Relaxed surfaces of BiRhSe (P213)

Miller indices refer to the conventional cell with roughly a = 6.3 Å. A slab's termination, or an adsorbate's site, needn't be the most stable one. Unless it was free, the lattice is the bulk crystal's, which may come from another functional.

A (100) slab (8 Bi, 8 Rh and 8 Se atoms), relaxed in r2SCAN+rVV10:
24
Lattice="6.3123 0 0 0 6.3123 0 0 0 25.5618" pbc="T T F"
Bi 2.228 2.184 7.222
Se 0.762 5.414 7.372
Rh 6.244 3.222 8.097
Rh 2.943 6.209 8.367
Se 3.885 3.878 8.711
Bi 5.448 0.786 8.826
Se 2.359 0.871 10.447
Bi 0.823 4.046 10.405
Rh 3.236 3.119 11.103
Rh 0.049 0.148 11.284
Se 5.532 2.44 11.964
Bi 3.948 5.557 12.004
Bi 2.364 2.401 13.558
Se 0.781 5.596 13.598
Rh 6.263 3.305 14.278
Rh 3.077 6.275 14.458
Se 3.954 4.027 15.115
Bi 5.49 0.889 15.157
Bi 0.865 3.942 16.736
Se 2.428 0.722 16.851
Rh 3.37 3.053 17.195
Rh 0.068 0.066 17.465
Se 5.55 2.258 18.19
Bi 4.084 5.34 18.34

A (100) slab with H added as an adsorbate (8 Bi, 1 H, 8 Rh and 8 Se atoms, net moment 0.3 μB), relaxed in r2SCAN+rVV10 with the first 16 atoms held:
25
Lattice="6.3123 0 0 0 6.3123 0 0 0 25.5618" pbc="T T F"
Bi 2.228 2.184 5.972
Se 0.762 5.414 6.122
Rh 6.244 3.222 6.847
Rh 2.943 6.209 7.117
Se 3.885 3.878 7.461
Bi 5.448 0.786 7.576
Se 2.359 0.871 9.197
Bi 0.823 4.046 9.155
Rh 3.236 3.119 9.853
Rh 0.049 0.148 10.034
Se 5.532 2.44 10.714
Bi 3.948 5.557 10.754
Bi 2.364 2.401 12.308
Se 0.781 5.596 12.348
Rh 6.263 3.305 13.028
Rh 3.077 6.275 13.208
Bi 5.476 0.9 13.884
Se 3.962 3.969 13.853
Se 2.371 0.76 15.538
Bi 0.787 3.992 15.558
Rh 3.243 3.078 16.144
Rh 0.01 0.169 16.22
Se 5.474 2.346 17.005
Bi 3.995 5.455 17.094
H 2.676 2.717 17.563

A (100) slab with H added as an adsorbate (8 Bi, 1 H, 8 Rh and 8 Se atoms), relaxed in r2SCAN+rVV10 with the first 16 atoms held:
25
Lattice="6.3123 0 0 0 6.3123 0 0 0 25.5618" pbc="T T F"
Bi 2.228 2.184 5.972
Se 0.762 5.414 6.122
Rh 6.244 3.222 6.847
Rh 2.943 6.209 7.117
Se 3.885 3.878 7.461
Bi 5.448 0.786 7.576
Se 2.359 0.871 9.197
Bi 0.823 4.046 9.155
Rh 3.236 3.119 9.853
Rh 0.049 0.148 10.034
Se 5.532 2.44 10.714
Bi 3.948 5.557 10.754
Bi 2.364 2.401 12.308
Se 0.781 5.596 12.348
Rh 6.263 3.305 13.028
Rh 3.077 6.275 13.208
Bi 5.482 0.914 13.842
Se 3.946 4.004 13.887
Bi 0.889 3.865 15.503
Se 2.423 0.682 15.649
H 5.191 5.424 15.606
Rh 3.353 3.017 16.029
Rh 0.039 0.001 16.194
Se 5.532 2.241 16.984
Bi 3.935 5.314 17.275

A (100) slab with H added as an adsorbate (8 Bi, 1 H, 8 Rh and 8 Se atoms, net moment 0.5 μB), relaxed in r2SCAN+rVV10 with the first 16 atoms held:
25
Lattice="6.3123 0 0 0 6.3123 0 0 0 25.5618" pbc="T T F"
Bi 2.228 2.184 5.972
Se 0.762 5.414 6.122
Rh 6.244 3.222 6.847
Rh 2.943 6.209 7.117
Se 3.885 3.878 7.461
Bi 5.448 0.786 7.576
Se 2.359 0.871 9.197
Bi 0.823 4.046 9.155
Rh 3.236 3.119 9.853
Rh 0.049 0.148 10.034
Se 5.532 2.44 10.714
Bi 3.948 5.557 10.754
Bi 2.364 2.401 12.308
Se 0.781 5.596 12.348
Rh 6.263 3.305 13.028
Rh 3.077 6.275 13.208
Bi 5.497 0.901 13.878
Se 3.949 3.994 13.854
Bi 0.828 3.99 15.522
Se 2.387 0.807 15.552
Rh 3.285 3.052 16.054
Rh 0.083 0.165 16.233
Se 5.52 2.334 17.011
Bi 4.06 5.428 16.952
H 3.499 5.908 18.608

A (100) slab with H added as an adsorbate (8 Bi, 1 H, 8 Rh and 8 Se atoms), relaxed in r2SCAN+rVV10 with the first 16 atoms held:
25
Lattice="6.3123 0 0 0 6.3123 0 0 0 25.5618" pbc="T T F"
Bi 2.228 2.184 5.972
Se 0.762 5.414 6.122
Rh 6.244 3.222 6.847
Rh 2.943 6.209 7.117
Se 3.885 3.878 7.461
Bi 5.448 0.786 7.576
Se 2.359 0.871 9.197
Bi 0.823 4.046 9.155
Rh 3.236 3.119 9.853
Rh 0.049 0.148 10.034
Se 5.532 2.44 10.714
Bi 3.948 5.557 10.754
Bi 2.364 2.401 12.308
Se 0.781 5.596 12.348
Rh 6.263 3.305 13.028
Rh 3.077 6.275 13.208
Bi 5.494 0.867 13.899
Se 3.959 4.02 13.874
Bi 0.918 4.07 15.425
Se 2.483 0.829 15.611
Rh 3.349 3.181 16.049
Rh 0.131 0.126 16.258
Se 5.581 2.352 16.936
Bi 4.088 5.481 17.153
H 5.977 2.861 18.279

A (100) slab (8 Bi, 8 Rh and 8 Se atoms), relaxed in HSE06+D4 with the first 16 atoms held:
24
Lattice="6.3123 0 0 0 6.3123 0 0 0 25.5618" pbc="T T F"
Bi 2.228 2.184 5.972
Se 0.762 5.414 6.122
Rh 6.244 3.222 6.847
Rh 2.943 6.209 7.117
Se 3.885 3.878 7.461
Bi 5.448 0.786 7.576
Se 2.359 0.871 9.197
Bi 0.823 4.046 9.155
Rh 3.236 3.119 9.853
Rh 0.049 0.148 10.034
Se 5.532 2.44 10.714
Bi 3.948 5.557 10.754
Bi 2.364 2.401 12.308
Se 0.781 5.596 12.348
Rh 6.263 3.305 13.028
Rh 3.077 6.275 13.208
Se 3.956 4.022 13.819
Bi 5.486 0.891 13.856
Bi 0.873 3.933 15.432
Se 2.423 0.704 15.538
Rh 3.357 3.032 15.871
Rh 0.076 0.054 16.133
Se 5.542 2.239 16.803
Bi 4.087 5.328 16.973

A (100) slab with H added as an adsorbate (8 Bi, 1 H, 8 Rh and 8 Se atoms), relaxed in HSE06+D4 with the first 16 atoms held:
25
Lattice="6.3123 0 0 0 6.3123 0 0 0 25.5618" pbc="T T F"
Bi 2.228 2.184 5.972
Se 0.762 5.414 6.122
Rh 6.244 3.222 6.847
Rh 2.943 6.209 7.117
Se 3.885 3.878 7.461
Bi 5.448 0.786 7.576
Se 2.359 0.871 9.197
Bi 0.823 4.046 9.155
Rh 3.236 3.119 9.853
Rh 0.049 0.148 10.034
Se 5.532 2.44 10.714
Bi 3.948 5.557 10.754
Bi 2.364 2.401 12.308
Se 0.781 5.596 12.348
Rh 6.263 3.305 13.028
Rh 3.077 6.275 13.208
Bi 5.473 0.904 13.832
Se 3.964 3.973 13.802
Se 2.355 0.765 15.488
Bi 0.783 3.982 15.499
Rh 0.013 0.151 16.142
Rh 3.227 3.061 16.061
Se 5.46 2.329 16.884
Bi 4 5.447 16.95
H 2.677 2.693 17.47
